Relaxed surfaces of ScN3Ti2 (P-3m1)

Miller indices refer to the conventional cell with roughly a = 3.0 Å, c = 7.4 Å. A slab's termination, or an adsorbate's site, needn't be the most stable one. Unless it was free, the lattice is the bulk crystal's, which may come from another functional.

A (01-12) slab (15 N, 5 Sc and 10 Ti atoms), relaxed in PBEsol:
30
Lattice="3.0275 0 0 0 9.0827 0 0 0 23.5615" pbc="T T F"
N 1.514 1.608 7.447
N 1.514 4.541 7.482
N 1.514 7.48 7.497
Sc 0 9.061 7.48
Ti 0 3.084 7.623
Ti 0 6.007 7.674
N 0 3.082 9.583
Ti 1.514 4.601 9.645
N 0 6.056 9.649
N 0 9 9.636
Sc 1.514 1.471 9.657
Ti 1.514 7.519 9.664
Ti 0 6.094 11.719
N 1.514 1.445 11.807
Sc 0 3.028 11.781
N 1.514 4.611 11.754
N 1.514 7.569 11.781
Ti 0 9.043 11.842
N 0 0 13.912
Ti 1.514 1.454 13.916
Sc 1.514 4.584 13.905
N 0 6.138 13.926
Ti 1.514 7.618 13.897
N 0 2.974 13.978
Ti 0 0.048 15.888
Ti 0 2.971 15.938
N 1.514 1.514 16.08
N 1.514 4.447 16.114
Sc 0 6.076 16.081
N 1.514 7.658 16.064
